Relaxed crystal structures

InAl2Sb3 (Cc), relaxed in HSEsol:
{"group": "Cc", "cell": {"a": 7.633, "b": 13.228, "c": 7.629, "beta": 109.27}, "sites": [["In", "4a", 0, 0.0856, 0], ["Al", "4a", 0.0007, 0.2527, 0.5007], ["Al", "4a", 0.0009, 0.4171, 0.9999], ["Sb", "4a", 0.1121, 0.4175, 0.369], ["Sb", "4a", 0.1314, 0.258, 0.8705], ["Sb", "4a", 0.1342, 0.0904, 0.3865]]}

LuIn3Al8Sb12 (P1), relaxed in HSEsol:
{"group": "P1", "cell": {"a": 9.906, "b": 7.677, "c": 9.905, "alpha": 97.6, "beta": 95.59, "gamma": 82.4}, "sites": [["Lu", "1a", 0.5827, 0.5003, 0.5877], ["In", "1a", 0.6642, 0.2489, 0.1631], ["In", "1a", 0.0846, 1.0008, 0.0858], ["In", "1a", 0.1627, 0.7508, 0.6651], ["Al", "1a", 0.503, 0.7521, 0.0066], ["Al", "1a", 0.2434, 0.5008, 0.2435], ["Al", "1a", 0.9187, 0.5015, 0.9189], ["Al", "1a", 0.3311, 0.2479, 0.8349], ["Al", "1a", 0.0051, 0.2489, 0.5018], ["Al", "1a", 0.7483, -0.0002, 0.7494], ["Al", "1a", 0.4138, 0, 0.4162], ["Al", "1a", 0.8343, 0.7508, 0.332], ["Sb", "1a", 0.602, 0.9285, 0.2359], ["Sb", "1a", 0.5137, 0.1639, 0.6504], ["Sb", "1a", 0.6972, 0.7013, 0.8323], ["Sb", "1a", 0.4271, 0.4455, 0.0569], ["Sb", "1a", 0.2828, 0.939, 0.8989], ["Sb", "1a", 0.8534, 0.1927, 0.9663], ["Sb", "1a", 0.1023, 0.4267, 0.7329], ["Sb", "1a", 0.0166, 0.6799, 0.1464], ["Sb", "1a", 0.1933, 0.197, 0.3211], ["Sb", "1a", 0.9265, 0.9461, 0.5573], ["Sb", "1a", 0.7894, 0.4391, 0.3928], ["Sb", "1a", 0.3435, 0.6944, 0.4595]]}

In3Al8Sb12As (P1), relaxed in HSEsol:
{"group": "P1", "cell": {"a": 9.826, "b": 7.66, "c": 9.837, "alpha": 97.46, "beta": 95.16, "gamma": 82.39}, "sites": [["As", "1a", 0.583, 0.502, 0.5884], ["In", "1a", 0.6609, 0.2523, 0.1662], ["In", "1a", 0.0841, 0.9991, 0.0867], ["In", "1a", 0.1688, 0.7484, 0.6635], ["Al", "1a", 0.5042, 0.7493, -0.0012], ["Al", "1a", 0.2464, 0.4985, 0.2453], ["Al", "1a", 0.9186, 0.5007, 0.919], ["Al", "1a", 0.3351, 0.2495, 0.8301], ["Al", "1a", -0.0001, 0.2527, 0.5057], ["Al", "1a", 0.7496, 0.002, 0.748], ["Al", "1a", 0.4154, 0.0008, 0.4149], ["Al", "1a", 0.8292, 0.7536, 0.3364], ["Sb", "1a", 0.6009, 0.9274, 0.23], ["Sb", "1a", 0.5196, 0.1714, 0.6436], ["Sb", "1a", 0.6987, 0.6977, 0.8217], ["Sb", "1a", 0.4265, 0.4464, 0.0537], ["Sb", "1a", 0.2843, 0.9412, 0.8964], ["Sb", "1a", 0.8526, 0.1927, 0.9682], ["Sb", "1a", 0.104, 0.4281, 0.7333], ["Sb", "1a", 0.0151, 0.6767, 0.1504], ["Sb", "1a", 0.1901, 0.197, 0.3228], ["Sb", "1a", 0.9304, 0.9451, 0.5577], ["Sb", "1a", 0.7769, 0.4438, 0.4021], ["Sb", "1a", 0.3556, 0.6889, 0.4611]]}

AcIn3Al8Sb12 (P1), relaxed in HSEsol:
{"group": "P1", "cell": {"a": 9.84, "b": 7.739, "c": 9.857, "alpha": 97.87, "beta": 92.81, "gamma": 82.21}, "sites": [["Ac", "1a", 0.492, 0.524, 0.6741], ["In", "1a", 0.6666, 0.2647, 0.1847], ["In", "1a", 0.0775, 0.9859, 0.0906], ["In", "1a", 0.1554, 0.7523, 0.6473], ["Al", "1a", 0.5161, 0.7511, 0.0108], ["Al", "1a", 0.2354, 0.4941, 0.2296], ["Al", "1a", 0.9329, 0.494, 0.9273], ["Al", "1a", 0.3327, 0.2204, 0.8331], ["Al", "1a", -0.0146, 0.2644, 0.5021], ["Al", "1a", 0.7552, -0.0009, 0.7608], ["Al", "1a", 0.4002, 0.0014, 0.4075], ["Al", "1a", 0.8157, 0.7378, 0.3488], ["Sb", "1a", 0.6026, 0.9337, 0.2368], ["Sb", "1a", 0.5175, 0.1093, 0.6449], ["Sb", "1a", 0.7261, 0.6997, 0.8406], ["Sb", "1a", 0.4341, 0.4355, 0.0459], ["Sb", "1a", 0.2835, 0.9137, 0.8956], ["Sb", "1a", 0.8566, 0.1945, 0.9748], ["Sb", "1a", 0.1137, 0.4196, 0.7274], ["Sb", "1a", 0.0057, 0.6721, 0.1576], ["Sb", "1a", 0.1818, 0.2002, 0.3162], ["Sb", "1a", 0.9224, 0.9513, 0.5547], ["Sb", "1a", 0.7458, 0.4518, 0.4373], ["Sb", "1a", 0.3404, 0.6909, 0.4299]]}

NdIn3Al8Sb12 (P1), relaxed in HSEsol:
{"group": "P1", "cell": {"a": 9.949, "b": 7.704, "c": 9.951, "alpha": 97.65, "beta": 95.37, "gamma": 82.34}, "sites": [["Nd", "1a", 0.5794, 0.5023, 0.5913], ["In", "1a", 0.6642, 0.2475, 0.1623], ["In", "1a", 0.0844, 1.0005, 0.0864], ["In", "1a", 0.1605, 0.7517, 0.6657], ["Al", "1a", 0.5028, 0.753, 0.0092], ["Al", "1a", 0.2412, 0.5, 0.2415], ["Al", "1a", 0.9204, 0.5011, 0.9209], ["Al", "1a", 0.33, 0.2464, 0.8363], ["Al", "1a", 0.0059, 0.2481, 0.5019], ["Al", "1a", 0.7491, -0.0004, 0.7514], ["Al", "1a", 0.412, 0, 0.4156], ["Al", "1a", 0.835, 0.7508, 0.3317], ["Sb", "1a", 0.6019, 0.9285, 0.2378], ["Sb", "1a", 0.5112, 0.1504, 0.653], ["Sb", "1a", 0.7023, 0.7073, 0.8426], ["Sb", "1a", 0.4272, 0.4448, 0.0569], ["Sb", "1a", 0.2823, 0.9376, 0.8997], ["Sb", "1a", 0.8543, 0.1932, 0.9665], ["Sb", "1a", 0.1024, 0.4261, 0.733], ["Sb", "1a", 0.0167, 0.6804, 0.1462], ["Sb", "1a", 0.1932, 0.1974, 0.3206], ["Sb", "1a", 0.925, 0.9464, 0.5576], ["Sb", "1a", 0.7937, 0.4369, 0.3884], ["Sb", "1a", 0.3337, 0.6997, 0.4544]]}

In3Al8Sb13 (P1), no spin, relaxed in HSEsol:
{"group": "P1", "cell": {"a": 9.851, "b": 7.727, "c": 9.859, "alpha": 97.46, "beta": 94.44, "gamma": 82.29}, "sites": [["Sb", "1a", 0.583, 0.502, 0.5884], ["In", "1a", 0.6698, 0.2505, 0.1563], ["In", "1a", 0.0929, 0.9958, 0.0771], ["In", "1a", 0.1774, 0.7469, 0.6523], ["Al", "1a", 0.5159, 0.7483, -0.0092], ["Al", "1a", 0.2525, 0.4955, 0.2295], ["Al", "1a", 0.9335, 0.4991, 0.9126], ["Al", "1a", 0.3443, 0.2423, 0.8206], ["Al", "1a", 0.01, 0.2513, 0.4966], ["Al", "1a", 0.7629, 0.0015, 0.7418], ["Al", "1a", 0.4207, -0.0009, 0.4011], ["Al", "1a", 0.8375, 0.753, 0.3285], ["Sb", "1a", 0.6108, 0.9266, 0.2206], ["Sb", "1a", 0.5274, 0.1444, 0.6343], ["Sb", "1a", 0.7201, 0.7047, 0.8245], ["Sb", "1a", 0.4376, 0.4432, 0.0405], ["Sb", "1a", 0.2944, 0.9349, 0.8862], ["Sb", "1a", 0.8646, 0.1941, 0.9592], ["Sb", "1a", 0.1165, 0.4254, 0.7225], ["Sb", "1a", 0.0239, 0.6763, 0.1414], ["Sb", "1a", 0.1983, 0.1974, 0.31], ["Sb", "1a", 0.9404, 0.9444, 0.5478], ["Sb", "1a", 0.7875, 0.4412, 0.3913], ["Sb", "1a", 0.3537, 0.6929, 0.4392]]}

In3Al8BiSb12 (P1), relaxed in HSEsol:
{"group": "P1", "cell": {"a": 9.902, "b": 7.704, "c": 9.912, "alpha": 97.44, "beta": 95.32, "gamma": 82.41}, "sites": [["Bi", "1a", 0.5829, 0.5006, 0.59], ["In", "1a", 0.6631, 0.2473, 0.1615], ["In", "1a", 0.0845, 0.9996, 0.087], ["In", "1a", 0.1629, 0.7512, 0.6658], ["Al", "1a", 0.503, 0.7514, 0.0053], ["Al", "1a", 0.2442, 0.4984, 0.2431], ["Al", "1a", 0.921, 0.5004, 0.921], ["Al", "1a", 0.3308, 0.2478, 0.8349], ["Al", "1a", 0.0047, 0.2489, 0.5035], ["Al", "1a", 0.7502, 0.0014, 0.7496], ["Al", "1a", 0.4143, 0.0008, 0.4146], ["Al", "1a", 0.8336, 0.7524, 0.3329], ["Sb", "1a", 0.6021, 0.9275, 0.2344], ["Sb", "1a", 0.5124, 0.1512, 0.6513], ["Sb", "1a", 0.704, 0.7082, 0.8397], ["Sb", "1a", 0.4273, 0.4452, 0.0555], ["Sb", "1a", 0.2829, 0.9388, 0.8986], ["Sb", "1a", 0.8547, 0.1926, 0.9661], ["Sb", "1a", 0.1028, 0.4273, 0.7328], ["Sb", "1a", 0.0173, 0.6784, 0.1481], ["Sb", "1a", 0.1927, 0.197, 0.3213], ["Sb", "1a", 0.9268, 0.9461, 0.5569], ["Sb", "1a", 0.7913, 0.4371, 0.388], ["Sb", "1a", 0.3383, 0.6994, 0.4561]]}

ScIn3Al8Sb12 (P1), relaxed in HSEsol:
{"group": "P1", "cell": {"a": 9.872, "b": 7.654, "c": 9.872, "alpha": 97.59, "beta": 95.6, "gamma": 82.42}, "sites": [["Sc", "1a", 0.5825, 0.5004, 0.5875], ["In", "1a", 0.6639, 0.2507, 0.1651], ["In", "1a", 0.0848, 1.0003, 0.0855], ["In", "1a", 0.1649, 0.7496, 0.6642], ["Al", "1a", 0.5036, 0.7511, 0.0041], ["Al", "1a", 0.2449, 0.5006, 0.2448], ["Al", "1a", 0.9178, 0.5012, 0.9177], ["Al", "1a", 0.3327, 0.2488, 0.8333], ["Al", "1a", 0.0032, 0.2503, 0.5023], ["Al", "1a", 0.7479, -0.0002, 0.7484], ["Al", "1a", 0.4148, 0.0001, 0.4166], ["Al", "1a", 0.8329, 0.7507, 0.3331], ["Sb", "1a", 0.6018, 0.9283, 0.2343], ["Sb", "1a", 0.5164, 0.1728, 0.6478], ["Sb", "1a", 0.6946, 0.6963, 0.8247], ["Sb", "1a", 0.4271, 0.4458, 0.0565], ["Sb", "1a", 0.2835, 0.9397, 0.8979], ["Sb", "1a", 0.8528, 0.1922, 0.967], ["Sb", "1a", 0.1027, 0.4268, 0.7329], ["Sb", "1a", 0.016, 0.6789, 0.1473], ["Sb", "1a", 0.1925, 0.1965, 0.3217], ["Sb", "1a", 0.9278, 0.9457, 0.5573], ["Sb", "1a", 0.7835, 0.4418, 0.3988], ["Sb", "1a", 0.3512, 0.6898, 0.4624]]}

YIn3Al8Sb12 (P1), relaxed in HSEsol:
{"group": "P1", "cell": {"a": 9.921, "b": 7.685, "c": 9.92, "alpha": 97.63, "beta": 95.52, "gamma": 82.37}, "sites": [["Y", "1a", 0.5816, 0.5006, 0.589], ["In", "1a", 0.6643, 0.2482, 0.1629], ["In", "1a", 0.0846, 1.0005, 0.0861], ["In", "1a", 0.1619, 0.7509, 0.6653], ["Al", "1a", 0.503, 0.7522, 0.0077], ["Al", "1a", 0.2427, 0.5003, 0.2428], ["Al", "1a", 0.9194, 0.5012, 0.9197], ["Al", "1a", 0.3307, 0.2469, 0.8355], ["Al", "1a", 0.0054, 0.2485, 0.5018], ["Al", "1a", 0.7486, -0.0006, 0.7503], ["Al", "1a", 0.4131, -0.0004, 0.416], ["Al", "1a", 0.8346, 0.7507, 0.3319], ["Sb", "1a", 0.602, 0.9285, 0.2367], ["Sb", "1a", 0.5128, 0.1588, 0.6514], ["Sb", "1a", 0.6991, 0.7031, 0.8361], ["Sb", "1a", 0.4272, 0.4449, 0.0569], ["Sb", "1a", 0.2826, 0.9381, 0.8993], ["Sb", "1a", 0.8538, 0.1927, 0.9665], ["Sb", "1a", 0.1023, 0.4263, 0.733], ["Sb", "1a", 0.0167, 0.68, 0.1464], ["Sb", "1a", 0.1933, 0.1969, 0.3209], ["Sb", "1a", 0.926, 0.9461, 0.5575], ["Sb", "1a", 0.791, 0.4383, 0.3913], ["Sb", "1a", 0.3401, 0.6958, 0.4578]]}

LaIn3Al8Sb12 (P1), relaxed in HSEsol:
{"group": "P1", "cell": {"a": 9.801, "b": 7.73, "c": 9.816, "alpha": 97.8, "beta": 92.88, "gamma": 82.22}, "sites": [["La", "1a", 0.4915, 0.5282, 0.6738], ["In", "1a", 0.6656, 0.2669, 0.1867], ["In", "1a", 0.0779, 0.9872, 0.0893], ["In", "1a", 0.1571, 0.7507, 0.6474], ["Al", "1a", 0.5157, 0.7503, 0.0088], ["Al", "1a", 0.236, 0.4948, 0.2303], ["Al", "1a", 0.9314, 0.4952, 0.9263], ["Al", "1a", 0.3346, 0.2226, 0.8303], ["Al", "1a", -0.017, 0.2659, 0.5025], ["Al", "1a", 0.7538, 0.0006, 0.7603], ["Al", "1a", 0.3999, 0.0016, 0.4081], ["Al", "1a", 0.8143, 0.7381, 0.3498], ["Sb", "1a", 0.6019, 0.934, 0.2354], ["Sb", "1a", 0.5208, 0.1257, 0.6406], ["Sb", "1a", 0.7225, 0.6969, 0.834], ["Sb", "1a", 0.4335, 0.4364, 0.0448], ["Sb", "1a", 0.285, 0.9155, 0.8936], ["Sb", "1a", 0.8552, 0.1955, 0.9753], ["Sb", "1a", 0.1134, 0.4199, 0.7273], ["Sb", "1a", 0.005, 0.6735, 0.1578], ["Sb", "1a", 0.1807, 0.2007, 0.3165], ["Sb", "1a", 0.9234, 0.9511, 0.5549], ["Sb", "1a", 0.7411, 0.4545, 0.4415], ["Sb", "1a", 0.3455, 0.6878, 0.4329]]}

NdIn3Al8Sb12 (P1), no spin, relaxed in HSEsol:
{"group": "P1", "cell": {"a": 9.793, "b": 7.723, "c": 9.81, "alpha": 97.78, "beta": 93.05, "gamma": 82.2}, "sites": [["Nd", "1a", 0.4987, 0.5267, 0.6657], ["In", "1a", 0.6641, 0.2654, 0.1863], ["In", "1a", 0.0783, 0.9876, 0.0888], ["In", "1a", 0.1592, 0.7486, 0.6501], ["Al", "1a", 0.5139, 0.7494, 0.0077], ["Al", "1a", 0.236, 0.4949, 0.2314], ["Al", "1a", 0.9295, 0.495, 0.926], ["Al", "1a", 0.3349, 0.2256, 0.83], ["Al", "1a", -0.0169, 0.2642, 0.5035], ["Al", "1a", 0.7533, 0.0007, 0.7597], ["Al", "1a", 0.4003, 0.0025, 0.4089], ["Al", "1a", 0.8146, 0.7388, 0.3498], ["Sb", "1a", 0.6011, 0.9327, 0.2352], ["Sb", "1a", 0.521, 0.1318, 0.6404], ["Sb", "1a", 0.7196, 0.6969, 0.8332], ["Sb", "1a", 0.4324, 0.4369, 0.0458], ["Sb", "1a", 0.2854, 0.9178, 0.8937], ["Sb", "1a", 0.854, 0.1951, 0.9757], ["Sb", "1a", 0.112, 0.4196, 0.7283], ["Sb", "1a", 0.0047, 0.6738, 0.1575], ["Sb", "1a", 0.1801, 0.2006, 0.3173], ["Sb", "1a", 0.9248, 0.949, 0.556], ["Sb", "1a", 0.7419, 0.4537, 0.4403], ["Sb", "1a", 0.3457, 0.6884, 0.4348]]}

In3GaAl8Sb12 (P1), relaxed in HSEsol:
{"group": "P1", "cell": {"a": 9.807, "b": 7.602, "c": 9.807, "alpha": 97.43, "beta": 95.81, "gamma": 82.56}, "sites": [["Ga", "1a", 0.5867, 0.5009, 0.5847], ["In", "1a", 0.6642, 0.2529, 0.167], ["In", "1a", 0.086, 0.9997, 0.0853], ["In", "1a", 0.1684, 0.7485, 0.663], ["Al", "1a", 0.5038, 0.749, -0.0013], ["Al", "1a", 0.2501, 0.5003, 0.2496], ["Al", "1a", 0.9152, 0.5009, 0.9152], ["Al", "1a", 0.3356, 0.2527, 0.8302], ["Al", "1a", 0.0005, 0.2525, 0.5032], ["Al", "1a", 0.7465, 0.0006, 0.7449], ["Al", "1a", 0.4196, 0.0012, 0.4183], ["Al", "1a", 0.8312, 0.7502, 0.3344], ["Sb", "1a", 0.6019, 0.9272, 0.2304], ["Sb", "1a", 0.5214, 0.1924, 0.644], ["Sb", "1a", 0.6885, 0.6891, 0.8111], ["Sb", "1a", 0.427, 0.4466, 0.0564], ["Sb", "1a", 0.2847, 0.9429, 0.8959], ["Sb", "1a", 0.8517, 0.1901, 0.967], ["Sb", "1a", 0.1025, 0.428, 0.7333], ["Sb", "1a", 0.0165, 0.6757, 0.1491], ["Sb", "1a", 0.1925, 0.195, 0.324], ["Sb", "1a", 0.9296, 0.945, 0.5569], ["Sb", "1a", 0.7755, 0.4444, 0.4055], ["Sb", "1a", 0.3649, 0.6846, 0.4712]]}
